Relaxed structures from a DFT study of C on S's site next to interstitial H in WS2 (P63/mmc); 2H polytype, at the measured lattice

They can include metastable forms, forms that only their symmetry keeps from distorting, and reference structures, such as a clean host or a free molecule. Many lattices were held, and may come from another functional. Learned potentials proposed many of the starting structures, and made any amorphous part.

A supercell with the defect (1 C, 1 H, 79 S and 40 W atoms, charge -1), relaxed in r2SCAN:
121
Lattice="6.306 -10.9223 0 3.153 0 12.323 -11.0355 -8.1917 0" pbc="T T T"
S -3.156 -18.204 1.512
S -4.732 -15.474 1.512
S -1.578 -15.473 1.513
S -6.308 -12.743 1.513
S -3.155 -12.743 1.514
S -0.002 -12.742 1.514
S 3.152 -12.741 1.513
S -7.886 -10.012 1.512
S -4.731 -10.012 1.514
S -1.579 -10.012 1.514
S 1.574 -10.012 1.513
S 4.726 -10.015 1.513
S -6.308 -7.281 1.513
S -3.155 -7.281 1.514
S -0.003 -7.282 1.513
S 3.15 -7.283 1.512
S -4.732 -4.55 1.513
S -1.579 -4.551 1.512
S 1.573 -4.551 1.512
S -0.005 -1.819 1.512
W -4.732 -17.294 3.078
W -1.579 -17.294 3.079
W -6.308 -14.564 3.079
W -3.155 -14.564 3.08
W -0.001 -14.562 3.08
W -7.885 -11.833 3.078
W -4.732 -11.833 3.08
W -1.578 -11.832 3.081
W 1.575 -11.832 3.08
W 4.727 -11.833 3.084
W -9.462 -9.102 3.079
W -6.308 -9.102 3.079
W -3.154 -9.101 3.081
W -0.002 -9.102 3.08
W 3.151 -9.103 3.08
W -4.731 -6.37 3.08
W -1.579 -6.371 3.079
W 1.575 -6.372 3.08
W -3.155 -3.64 3.079
W -0.002 -3.641 3.079
S -3.155 -18.203 4.645
S -4.732 -15.474 4.646
S -1.579 -15.473 4.647
S -6.309 -12.743 4.646
S -3.155 -12.743 4.647
S -0.001 -12.742 4.648
S 3.15 -12.743 4.648
S -7.884 -10.013 4.645
S -4.732 -10.012 4.647
S -1.578 -10.012 4.648
S 1.575 -10.012 4.647
S 4.728 -10.011 4.648
S -6.308 -7.281 4.646
S -3.155 -7.281 4.647
S -0.002 -7.281 4.647
S 3.151 -7.282 4.647
S -4.731 -4.55 4.647
S -1.578 -4.55 4.646
S 1.574 -4.551 4.646
S -0.002 -1.822 4.646
S 1.586 -0.911 7.581
S -1.56 -17.29 7.667
S -3.146 -14.565 7.69
S 0.008 -14.565 7.691
S 3.163 -14.562 7.687
S -4.722 -11.834 7.69
S -1.569 -11.835 7.695
S 1.584 -11.836 7.691
S 4.73 -11.827 7.666
S -6.29 -9.098 7.667
S -3.147 -9.103 7.692
S 0.003 -9.106 7.692
S 3.153 -9.102 7.681
S 6.305 -9.098 7.667
S -4.713 -6.368 7.682
S -1.567 -6.371 7.689
S 1.583 -6.38 7.681
S 4.737 -6.373 7.687
S 0.01 -3.651 7.665
S 3.161 -3.653 7.666
W -1.572 -15.486 9.248
W 3.173 -12.741 9.247
W 7.891 -10.061 9.204
W -4.734 -10.01 9.249
W 4.737 -10.013 9.237
W -6.298 -7.283 9.236
W 6.315 -7.293 9.247
W 1.585 -4.551 9.236
W -1.559 -4.542 9.246
W 4.729 -4.547 9.248
W 0.05 -1.797 9.202
W 3.12 -1.799 9.202
W 1.587 -15.474 9.253
W -3.148 -12.746 9.257
W 0.009 -12.747 9.26
W -1.573 -10.013 9.26
W 1.584 -10.014 9.255
W -3.144 -7.279 9.255
W 0.008 -7.282 9.254
W 3.159 -7.284 9.251
C 1.585 -0.911 10.355
S -1.596 -17.341 10.797
S -3.147 -14.577 10.816
S 0.004 -14.576 10.82
S 3.173 -14.559 10.814
S -4.733 -11.83 10.816
S -1.57 -11.836 10.824
S 1.597 -11.836 10.82
S 4.792 -11.835 10.797
S -6.352 -9.104 10.797
S -3.158 -9.101 10.821
S 0.008 -9.102 10.822
S 3.169 -9.107 10.814
S 6.342 -9.147 10.797
S -4.728 -6.375 10.815
S -1.563 -6.36 10.818
S 1.587 -6.363 10.814
S 4.737 -6.373 10.815
S 0.035 -3.593 10.796
S 3.137 -3.596 10.797
H 7.892 -11.834 11.444
